Relaxed crystal structures

Sc2Se2S (Fddd), no spin, relaxed in r2SCAN+rVV10:
{"group": "Fddd", "origin": 2, "cell": {"a": 10.388, "b": 7.715, "c": 22.79}, "sites": [["Sc", "16g", 0.125, 0.125, 0.0436], ["Sc", "16g", 0.125, 0.125, 0.3763], ["S", "16f", 0.125, 0.3544, 0.125], ["Se", "32h", 0.1319, 0.3804, 0.4571]]}

Li3YS3 (R-3), relaxed in r2SCAN+rVV10:
{"group": "R-3", "cell": {"a": 6.94, "c": 19.238}, "sites": [["Li", "18f", 0.0096, 0.304, 0.1215], ["Y", "6c", 0, 0, 0.3337], ["S", "18f", 0.0041, 0.3648, 0.9163]]}
